Relaxed structures from a DFT study of In on Co's site at the basal ⟨a⟩ edge dislocation in Co (P63/mmc)

They can include metastable forms and reference structures, such as a clean host or a free molecule. Learned potentials proposed many of the starting structures, and made any amorphous part.

The defect in the dipole's cell (Co743In, net moment 1231.8 μB), relaxed in RPBE with the first 506 atoms held:
744
Lattice="39.1538 0 0 0.0682 24.4975 2.1788 0 0 8.7151" pbc="T T T"
Co 9.427 5.296 0.511
Co 12.111 5.293 0.528
Co 4.012 5.225 0.642
Co 6.728 5.303 0.561
Co 14.832 5.261 0.603
Co 38.115 0.956 0.746
Co 1.569 1.085 0.725
Co 17.309 1.12 0.718
Co 4.181 1.202 0.7
Co 14.694 1.227 0.691
Co 6.795 1.272 0.68
Co 9.428 1.291 0.673
Co 12.07 1.279 0.676
Co 25.227 4.828 0.71
Co 27.77 4.785 0.712
Co 30.311 4.782 0.713
Co 32.853 4.818 0.712
Co 22.678 4.904 0.705
Co 35.397 4.888 0.71
Co 20.113 5.01 0.694
Co 37.952 4.985 0.704
Co 1.378 5.101 0.686
Co 17.511 5.135 0.667
Co 35.516 0.841 0.763
Co 5.88 9.446 0.857
Co 10.704 9.447 0.927
Co 8.297 9.457 0.914
Co 13.114 9.45 0.887
Co 8.098 3.301 1.234
Co 10.758 3.294 1.22
Co 2.815 3.167 1.345
Co 16.056 3.208 1.316
Co 5.452 3.277 1.287
Co 13.414 3.287 1.257
Co 34.178 2.823 1.438
Co 36.756 2.914 1.421
Co 0.197 3.033 1.391
Co 18.688 3.068 1.37
Co 26.546 6.84 1.409
Co 29.05 6.818 1.407
Co 31.555 6.834 1.409
Co 24.046 6.899 1.417
Co 34.058 6.886 1.416
Co 21.556 6.989 1.432
Co 36.555 6.968 1.428
Co 39.034 7.077 1.449
Co 33.972 10.98 1.388
Co 36.426 11.074 1.426
Co 36.335 15.195 1.408
Co 19.091 7.109 1.463
Co 2.326 7.209 1.496
Co 16.668 7.256 1.538
Co 19.27 11.233 1.478
Co 38.873 11.199 1.466
Co 2.159 11.333 1.507
Co 16.831 11.371 1.524
Co 38.774 15.333 1.453
Co 2.073 15.455 1.482
Co 4.541 15.55 1.504
Co 16.923 15.485 1.489
Co 7.018 15.61 1.521
Co 9.498 15.634 1.53
Co 11.977 15.621 1.527
Co 14.454 15.571 1.511
Co 4.726 7.351 1.606
Co 4.603 11.448 1.552
Co 7.053 11.51 1.598
Co 9.497 11.519 1.625
Co 11.937 11.513 1.614
Co 14.385 11.471 1.573
Co 7.105 7.394 1.748
Co 14.284 7.38 1.679
Co 9.499 7.357 1.81
Co 11.901 7.366 1.789
Co 8.084 5.301 2.708
Co 10.768 5.293 2.689
Co 13.466 5.29 2.739
Co 2.685 5.163 2.847
Co 16.184 5.202 2.819
Co 5.364 5.279 2.782
Co 24.104 8.946 2.848
Co 26.58 8.887 2.831
Co 29.059 8.865 2.824
Co 31.539 8.88 2.83
Co 34.017 8.931 2.846
Co 36.408 13.135 2.837
Co 36.248 17.255 2.838
Co 36.815 0.895 2.934
Co 0.264 1.021 2.915
Co 2.875 1.147 2.892
Co 5.487 1.244 2.867
Co 16.001 1.18 2.883
Co 8.109 1.286 2.854
Co 10.75 1.288 2.852
Co 13.384 1.26 2.861
Co 26.499 4.802 2.89
Co 29.041 4.779 2.891
Co 31.582 4.795 2.891
Co 34.124 4.849 2.89
Co 23.953 4.862 2.887
Co 36.673 4.933 2.886
Co 0.084 5.042 2.875
Co 21.398 4.954 2.88
Co 18.818 5.07 2.862
Co 21.639 9.041 2.872
Co 36.488 9.019 2.867
Co 38.945 9.135 2.894
Co 19.189 9.169 2.905
Co 2.234 9.27 2.934
Co 38.848 13.268 2.879
Co 2.138 13.397 2.919
Co 16.854 13.429 2.932
Co 38.682 17.392 2.898
Co 2 17.507 2.923
Co 4.494 17.596 2.936
Co 14.507 17.618 2.94
Co 6.996 17.656 2.944
Co 9.501 17.681 2.947
Co 12.005 17.668 2.946
Co 1.774 21.559 2.94
Co 4.356 21.657 2.92
Co 6.929 21.723 2.91
Co 12.077 21.736 2.91
Co 14.652 21.68 2.919
Co 9.502 21.751 2.907
Co 16.754 9.315 2.956
Co 4.665 9.403 2.997
Co 14.325 9.43 3.032
Co 4.591 13.5 2.958
Co 14.402 13.522 2.971
Co 7.047 13.562 2.987
Co 9.499 13.581 2.998
Co 11.949 13.57 2.994
Co 38.328 21.434 2.974
Co 9.501 9.449 3.107
Co 7.091 9.462 3.068
Co 11.908 9.45 3.091
Co 6.774 3.299 3.437
Co 9.428 3.297 3.399
Co 12.088 3.293 3.412
Co 1.503 3.099 3.549
Co 17.375 3.14 3.523
Co 4.133 3.23 3.496
Co 14.736 3.26 3.465
Co 32.892 2.789 3.622
Co 35.466 2.864 3.609
Co 19.995 3.001 3.57
Co 38.051 2.971 3.586
Co 27.798 6.824 3.586
Co 30.302 6.821 3.586
Co 22.799 6.94 3.602
Co 25.295 6.865 3.591
Co 32.807 6.855 3.591
Co 35.308 6.923 3.6
Co 20.319 7.046 3.622
Co 37.798 7.02 3.615
Co 1.109 7.141 3.646
Co 32.744 10.949 3.552
Co 35.2 11.022 3.585
Co 37.65 11.134 3.625
Co 37.553 15.265 3.612
Co 0.845 15.397 3.647
Co 3.142 19.59 3.646
Co 15.861 19.616 3.647
Co 5.689 19.667 3.643
Co 8.231 19.712 3.642
Co 10.772 19.718 3.642
Co 13.314 19.685 3.644
Co 36.955 23.383 3.635
Co 0.411 23.512 3.613
Co 3.012 23.633 3.595
Co 5.606 23.722 3.579
Co 13.402 23.739 3.573
Co 15.998 23.662 3.589
Co 8.2 23.768 3.565
Co 10.802 23.773 3.561
Co 17.873 7.18 3.671
Co 3.531 7.281 3.721
Co 0.939 11.266 3.665
Co 18.051 11.304 3.68
Co 3.38 11.396 3.708
Co 15.61 11.429 3.727
Co 3.305 15.506 3.672
Co 15.69 15.533 3.68
Co 5.779 15.585 3.692
Co 8.258 15.627 3.706
Co 10.738 15.632 3.709
Co 13.216 15.601 3.699
Co 37.147 19.369 3.677
Co 0.583 19.487 3.654
Co 15.473 7.331 3.782
Co 5.828 11.487 3.755
Co 8.277 11.519 3.794
Co 10.717 11.517 3.803
Co 13.16 11.499 3.775
Co 5.916 7.396 3.861
Co 13.095 7.382 3.925
Co 8.299 7.373 3.97
Co 10.701 7.354 3.988
Co 6.728 5.302 4.919
Co 9.427 5.296 4.868
Co 12.111 5.294 4.886
Co 14.694 1.227 5.049
Co 6.795 1.272 5.037
Co 9.428 1.291 5.031
Co 12.07 1.279 5.034
Co 1.378 5.101 5.043
Co 17.511 5.135 5.024
Co 4.011 5.226 4.999
Co 14.831 5.261 4.96
Co 25.342 8.911 5.017
Co 27.82 8.871 5.004
Co 30.299 8.868 5.004
Co 32.779 8.901 5.016
Co 22.87 8.989 5.038
Co 35.254 8.971 5.035
Co 35.186 13.076 4.993
Co 37.628 13.2 5.037
Co 35.516 0.841 5.121
Co 38.115 0.956 5.104
Co 1.569 1.085 5.083
Co 17.309 1.12 5.075
Co 4.181 1.202 5.058
Co 25.227 4.828 5.067
Co 27.77 4.785 5.07
Co 30.311 4.782 5.07
Co 32.853 4.818 5.07
Co 22.678 4.904 5.063
Co 35.397 4.888 5.068
Co 20.113 5.01 5.052
Co 37.952 4.985 5.061
Co 20.412 9.102 5.065
Co 37.719 9.074 5.058
Co 1.014 9.201 5.09
Co 17.97 9.241 5.106
Co 3.45 9.34 5.14
Co 0.915 13.334 5.078
Co 18.077 13.368 5.088
Co 3.363 13.453 5.117
Co 15.628 13.481 5.131
Co 37.459 17.326 5.054
Co 0.76 17.452 5.092
Co 3.245 17.555 5.109
Co 5.744 17.63 5.119
Co 13.257 17.647 5.123
Co 15.755 17.58 5.113
Co 8.248 17.673 5.125
Co 10.753 17.679 5.126
Co 0.477 21.499 5.134
Co 3.067 21.612 5.108
Co 15.941 21.639 5.106
Co 5.642 21.695 5.093
Co 8.215 21.742 5.087
Co 10.789 21.749 5.087
Co 13.364 21.713 5.092
Co 5.88 9.446 5.214
Co 15.539 9.382 5.171
Co 13.114 9.45 5.245
Co 5.819 13.536 5.153
Co 8.274 13.576 5.174
Co 10.724 13.579 5.176
Co 13.175 13.552 5.164
Co 37.018 21.367 5.176
Co 10.704 9.447 5.285
Co 8.297 9.457 5.272
Co 5.452 3.278 5.645
Co 8.099 3.301 5.591
Co 10.759 3.294 5.577
Co 13.414 3.287 5.615
Co 0.197 3.033 5.748
Co 18.688 3.068 5.727
Co 2.815 3.167 5.703
Co 16.056 3.208 5.674
Co 33.972 10.98 5.746
Co 6.902 23.75 5.75
Co 9.5 23.775 5.739
Co 12.103 23.761 5.744
Co 34.178 2.823 5.795
Co 36.756 2.914 5.778
Co 26.546 6.84 5.767
Co 29.05 6.818 5.765
Co 31.555 6.834 5.767
Co 24.046 6.899 5.774
Co 34.058 6.886 5.774
Co 21.556 6.989 5.789
Co 36.555 6.968 5.786
Co 19.091 7.109 5.82
Co 39.034 7.077 5.806
Co 36.426 11.074 5.784
Co 19.27 11.233 5.835
Co 38.873 11.199 5.823
Co 36.335 15.195 5.766
Co 38.774 15.333 5.81
Co 2.073 15.455 5.839
Co 16.923 15.485 5.847
Co 38.447 19.429 5.842
Co 1.865 19.542 5.828
Co 4.416 19.633 5.823
Co 6.96 19.694 5.821
Co 9.501 19.72 5.82
Co 12.043 19.706 5.822
Co 14.587 19.655 5.824
Co 35.649 23.324 5.827
Co 38.261 23.447 5.803
Co 1.712 23.575 5.783
Co 17.298 23.608 5.777
Co 4.309 23.683 5.766
Co 14.7 23.706 5.76
Co 2.326 7.209 5.854
Co 16.668 7.256 5.895
Co 2.159 11.333 5.865
Co 4.603 11.448 5.91
Co 16.831 11.371 5.882
Co 14.385 11.471 5.93
Co 4.541 15.55 5.861
Co 7.018 15.61 5.879
Co 9.498 15.634 5.888
Co 11.977 15.621 5.884
Co 14.454 15.571 5.869
Co 4.726 7.352 5.964
Co 14.284 7.38 6.036
Co 7.053 11.51 5.956
Co 9.497 11.519 5.982
Co 11.937 11.513 5.972
Co 7.105 7.393 6.106
Co 11.901 7.366 6.147
Co 9.498 7.357 6.167
Co 10.768 5.293 7.047
Co 5.364 5.28 7.14
Co 8.084 5.301 7.065
Co 13.467 5.29 7.097
Co 2.875 1.147 7.249
Co 5.487 1.244 7.225
Co 16.001 1.18 7.24
Co 8.109 1.286 7.211
Co 10.75 1.288 7.21
Co 13.385 1.26 7.218
Co 26.499 4.802 7.247
Co 29.041 4.779 7.249
Co 31.582 4.795 7.249
Co 34.124 4.849 7.248
Co 23.953 4.862 7.244
Co 36.673 4.933 7.244
Co 0.084 5.042 7.233
Co 21.398 4.954 7.237
Co 18.818 5.07 7.22
Co 2.685 5.163 7.205
Co 16.184 5.202 7.176
Co 24.104 8.946 7.205
Co 26.58 8.887 7.188
Co 29.059 8.865 7.181
Co 31.539 8.88 7.188
Co 34.017 8.931 7.204
Co 21.639 9.041 7.229
Co 36.488 9.019 7.225
Co 36.408 13.135 7.194
Co 38.848 13.268 7.237
Co 36.248 17.255 7.195
Co 36.815 0.895 7.292
Co 0.264 1.021 7.273
Co 38.945 9.135 7.252
Co 19.189 9.169 7.262
Co 2.234 9.27 7.291
Co 16.754 9.314 7.314
Co 2.138 13.397 7.276
Co 16.854 13.429 7.289
Co 4.591 13.5 7.315
Co 14.402 13.522 7.328
Co 7.047 13.562 7.345
Co 38.682 17.392 7.256
Co 2 17.507 7.28
Co 4.494 17.596 7.293
Co 14.507 17.618 7.297
Co 6.996 17.656 7.302
Co 9.501 17.681 7.305
Co 12.005 17.668 7.304
Co 38.328 21.434 7.332
Co 1.774 21.558 7.298
Co 4.356 21.658 7.278
Co 6.929 21.723 7.268
Co 12.077 21.736 7.267
Co 14.652 21.68 7.276
Co 9.502 21.751 7.265
Co 4.665 9.403 7.354
Co 14.325 9.43 7.389
Co 7.091 9.461 7.426
Co 11.908 9.45 7.449
Co 9.499 13.581 7.356
Co 11.949 13.57 7.351
Co 9.501 9.449 7.464
Co 6.773 3.299 7.794
Co 9.428 3.296 7.756
Co 12.088 3.293 7.769
Co 14.736 3.26 7.823
Co 19.995 3.001 7.927
Co 38.051 2.971 7.944
Co 1.503 3.099 7.906
Co 17.375 3.14 7.881
Co 4.133 3.23 7.853
Co 27.798 6.824 7.944
Co 30.302 6.821 7.944
Co 25.295 6.865 7.948
Co 32.807 6.855 7.948
Co 32.744 10.949 7.909
Co 35.2 11.022 7.943
Co 5.605 23.722 7.937
Co 13.402 23.739 7.93
Co 15.998 23.662 7.947
Co 8.2 23.768 7.922
Co 10.802 23.773 7.919
Co 32.892 2.789 7.979
Co 35.466 2.864 7.967
Co 22.799 6.94 7.959
Co 35.308 6.923 7.958
Co 20.319 7.046 7.98
Co 37.798 7.02 7.973
Co 1.109 7.141 8.003
Co 17.873 7.18 8.028
Co 37.65 11.134 7.982
Co 0.939 11.266 8.022
Co 18.051 11.304 8.037
Co 37.553 15.265 7.969
Co 0.845 15.397 8.005
Co 3.305 15.506 8.03
Co 15.69 15.532 8.037
Co 5.779 15.585 8.049
Co 37.147 19.368 8.035
Co 0.583 19.487 8.012
Co 3.142 19.59 8.003
Co 15.861 19.616 8.005
Co 5.689 19.667 8
Co 8.231 19.712 7.999
Co 10.772 19.718 8
Co 13.314 19.685 8.001
Co 36.955 23.383 7.993
Co 0.411 23.512 7.971
Co 3.012 23.633 7.953
Co 3.531 7.281 8.078
Co 15.473 7.33 8.139
Co 3.38 11.396 8.066
Co 15.61 11.429 8.085
Co 5.828 11.487 8.112
Co 13.16 11.5 8.132
Co 8.258 15.627 8.063
Co 10.738 15.632 8.067
Co 13.216 15.601 8.056
Co 5.916 7.397 8.218
Co 8.276 11.519 8.152
Co 10.717 11.517 8.16
Co 8.298 7.372 8.327
Co 10.701 7.354 8.346
Co 13.095 7.382 8.282
Co 35.186 13.076 9.35
Co 25.342 8.911 9.374
Co 27.82 8.871 9.362
Co 30.299 8.868 9.361
Co 32.779 8.901 9.373
Co 22.87 8.989 9.395
Co 35.254 8.971 9.392
Co 20.412 9.102 9.423
Co 37.719 9.074 9.416
Co 1.014 9.201 9.448
Co 37.628 13.2 9.395
Co 0.915 13.334 9.435
Co 18.077 13.368 9.446
Co 37.459 17.326 9.411
Co 0.76 17.452 9.449
Co 5.642 21.695 9.45
Co 8.215 21.742 9.444
Co 10.789 21.749 9.444
Co 13.364 21.713 9.449
Co 17.97 9.241 9.464
Co 3.45 9.34 9.498
Co 15.539 9.382 9.529
Co 3.363 13.453 9.475
Co 5.819 13.536 9.511
Co 15.628 13.481 9.489
Co 8.274 13.576 9.531
Co 10.724 13.579 9.534
Co 13.175 13.551 9.521
Co 3.245 17.555 9.466
Co 5.744 17.63 9.477
Co 13.257 17.647 9.48
Co 15.755 17.58 9.471
Co 8.248 17.673 9.482
Co 10.753 17.679 9.484
Co 37.018 21.367 9.533
Co 0.477 21.499 9.492
Co 3.066 21.612 9.465
Co 15.941 21.639 9.463
Co 1.712 23.575 10.14
Co 17.298 23.608 10.134
Co 4.309 23.683 10.124
Co 6.902 23.75 10.108
Co 14.7 23.706 10.117
Co 9.5 23.776 10.097
Co 12.103 23.761 10.102
Co 38.447 19.429 10.2
Co 1.865 19.542 10.185
Co 4.416 19.632 10.18
Co 6.96 19.694 10.178
Co 9.501 19.72 10.178
Co 12.043 19.706 10.179
Co 14.587 19.655 10.181
Co 35.649 23.324 10.184
Co 38.261 23.447 10.16
Co 19.918 0.994 0.738
Co 27.727 0.729 0.787
Co 30.335 0.737 0.788
Co 25.122 0.775 0.772
Co 32.928 0.767 0.777
Co 22.52 0.877 0.755
Co 33.907 15.072 1.346
Co 29.031 2.749 1.445
Co 23.88 2.839 1.429
Co 26.457 2.771 1.442
Co 31.607 2.77 1.446
Co 21.293 2.944 1.408
Co 26.615 10.927 1.364
Co 29.067 10.909 1.358
Co 31.518 10.927 1.365
Co 24.159 10.989 1.395
Co 21.71 11.1 1.437
Co 24.25 15.095 1.355
Co 21.817 15.225 1.421
Co 19.378 15.365 1.46
Co 26.707 16.941 2.572
Co 31.477 17.101 2.598
Co 29.081 17.159 2.563
Co 29.078 12.96 2.732
Co 24.33 17.147 2.743
Co 33.855 17.123 2.721
Co 24.172 13.034 2.797
Co 26.631 12.963 2.756
Co 31.516 12.98 2.752
Co 33.964 13.029 2.792
Co 21.735 13.165 2.845
Co 23.827 0.826 2.947
Co 34.222 0.798 2.949
Co 21.224 0.928 2.928
Co 18.614 1.058 2.907
Co 19.298 13.302 2.888
Co 21.917 17.287 2.852
Co 19.476 17.423 2.902
Co 17 17.533 2.926
Co 17.226 21.59 2.932
Co 26.424 0.745 2.962
Co 29.028 0.735 2.973
Co 31.63 0.744 2.964
Co 24.998 21.321 3.027
Co 35.709 21.303 3.018
Co 22.411 21.35 2.994
Co 19.812 21.473 2.956
Co 30.452 21.212 3.108
Co 33.079 21.211 3.071
Co 27.838 21.283 3.096
Co 27.883 15.001 3.45
Co 30.28 15.038 3.443
Co 27.842 10.914 3.54
Co 30.293 10.914 3.539
Co 25.458 15.002 3.492
Co 32.695 15.039 3.49
Co 25.17 2.801 3.616
Co 27.743 2.755 3.624
Co 30.32 2.755 3.625
Co 22.589 2.889 3.598
Co 22.932 11.039 3.594
Co 25.386 10.953 3.557
Co 20.489 11.166 3.636
Co 35.121 15.128 3.558
Co 23.037 15.16 3.568
Co 20.601 15.298 3.621
Co 21.195 23.425 3.624
Co 18.594 23.55 3.605
Co 18.153 15.427 3.654
Co 34.51 19.247 3.728
Co 23.521 19.27 3.689
Co 20.974 19.402 3.666
Co 18.404 19.518 3.651
Co 26.445 23.221 3.663
Co 29.117 23.225 3.682
Co 31.741 23.23 3.677
Co 23.799 23.313 3.653
Co 34.349 23.279 3.66
In 26.364 19.192 3.765
Co 29.221 19.205 3.85
Co 31.8 19.191 3.808
Co 30.295 17.122 4.749
Co 27.906 17.065 4.768
Co 32.674 17.093 4.831
Co 27.853 12.959 4.923
Co 30.294 12.97 4.916
Co 32.739 12.996 4.95
Co 25.475 16.98 4.876
Co 25.403 12.989 4.96
Co 22.953 13.091 4.998
Co 20.517 13.233 5.046
Co 23.115 17.221 4.991
Co 35.049 17.184 4.967
Co 30.331 0.73 5.147
Co 25.128 0.775 5.136
Co 32.927 0.764 5.134
Co 22.524 0.868 5.113
Co 19.919 0.992 5.096
Co 20.698 17.359 5.061
Co 18.239 17.481 5.094
Co 18.519 21.533 5.121
Co 27.722 0.729 5.151
Co 34.393 21.246 5.222
Co 23.763 21.256 5.216
Co 21.121 21.406 5.154
Co 29.101 21.201 5.308
Co 31.756 21.198 5.274
Co 26.428 21.281 5.345
Co 29.083 15.032 5.617
Co 31.488 15.029 5.643
Co 26.615 10.929 5.725
Co 29.069 10.91 5.717
Co 31.518 10.926 5.723
Co 26.674 15.008 5.655
Co 24.236 15.065 5.717
Co 33.908 15.071 5.704
Co 29.031 2.748 5.803
Co 23.88 2.839 5.785
Co 26.456 2.774 5.8
Co 31.606 2.768 5.802
Co 21.294 2.942 5.764
Co 24.157 10.99 5.754
Co 21.709 11.098 5.794
Co 21.816 15.227 5.777
Co 19.377 15.365 5.818
Co 19.687 19.461 5.835
Co 17.13 19.569 5.827
Co 33.044 23.243 5.848
Co 25.12 23.257 5.842
Co 22.511 23.353 5.812
Co 19.897 23.485 5.792
Co 33.157 19.204 5.948
Co 22.274 19.338 5.859
Co 35.839 19.306 5.877
Co 27.784 23.22 5.855
Co 30.423 23.215 5.856
Co 24.926 19.18 6.015
Co 30.476 19.191 6.021
Co 27.854 19.185 6.091
Co 26.689 17.121 6.95
Co 29.098 17.114 6.92
Co 31.486 17.104 6.957
Co 26.628 12.97 7.121
Co 29.073 12.968 7.094
Co 31.514 12.979 7.109
Co 33.964 13.029 7.15
Co 24.3 17.099 7.112
Co 33.86 17.12 7.08
Co 24.178 13.037 7.161
Co 21.736 13.161 7.201
Co 19.298 13.301 7.246
Co 21.911 17.289 7.214
Co 26.425 0.747 7.321
Co 29.031 0.726 7.329
Co 31.633 0.744 7.319
Co 23.821 0.82 7.3
Co 34.223 0.799 7.306
Co 21.22 0.93 7.281
Co 18.612 1.059 7.264
Co 19.473 17.422 7.26
Co 16.999 17.533 7.284
Co 19.814 21.473 7.312
Co 17.226 21.59 7.289
Co 33.079 21.211 7.427
Co 22.43 21.335 7.352
Co 35.709 21.303 7.376
Co 25.08 21.212 7.453
Co 27.762 21.202 7.508
Co 30.434 21.201 7.468
Co 27.876 15.03 7.797
Co 30.283 15.034 7.806
Co 32.696 15.038 7.849
Co 27.842 10.913 7.895
Co 30.292 10.916 7.897
Co 25.386 10.952 7.914
Co 25.462 15.045 7.853
Co 23.026 15.143 7.933
Co 35.122 15.127 7.917
Co 25.169 2.8 7.973
Co 27.744 2.754 7.981
Co 30.319 2.754 7.981
Co 22.588 2.888 7.955
Co 22.932 11.041 7.953
Co 20.488 11.165 7.994
Co 20.598 15.297 7.978
Co 18.152 15.427 8.012
Co 20.974 19.402 8.019
Co 18.405 19.518 8.008
Co 26.446 23.216 8.027
Co 29.1 23.214 8.03
Co 31.736 23.223 8.031
Co 23.816 23.303 7.999
Co 34.348 23.278 8.017
Co 21.201 23.419 7.978
Co 18.595 23.549 7.962
Co 34.509 19.247 8.085
Co 23.591 19.26 8.057
Co 26.385 19.204 8.158
Co 29.127 19.194 8.193
Co 31.805 19.194 8.165
Co 27.885 17.117 9.086
Co 30.284 17.126 9.108
Co 25.512 17.116 9.195
Co 32.669 17.096 9.189
Co 25.397 12.993 9.314
Co 27.859 12.961 9.277
Co 30.294 12.973 9.277
Co 32.739 12.996 9.307
Co 23.12 17.209 9.347
Co 35.047 17.183 9.325
Co 22.955 13.097 9.362
Co 20.517 13.232 9.403
Co 20.7 17.36 9.42
Co 18.24 17.481 9.452
Co 21.11 21.412 9.507
Co 18.517 21.534 9.478
Co 29.133 21.213 9.65
Co 31.767 21.205 9.628
Co 34.395 21.246 9.58
Co 23.716 21.291 9.551
Co 26.419 21.179 9.676
Co 26.671 14.991 9.978
Co 29.078 15.045 9.979
Co 31.487 15.031 9.999
Co 19.895 23.487 10.149
Co 24.845 19.23 10.188
Co 22.254 19.34 10.209
Co 35.839 19.306 10.234
Co 19.683 19.462 10.191
Co 17.129 19.569 10.185
Co 27.776 23.212 10.198
Co 30.425 23.219 10.214
Co 33.045 23.246 10.206
Co 25.124 23.259 10.18
Co 22.502 23.364 10.171
Co 27.874 19.208 10.284
Co 33.159 19.207 10.304
Co 30.481 19.202 10.36
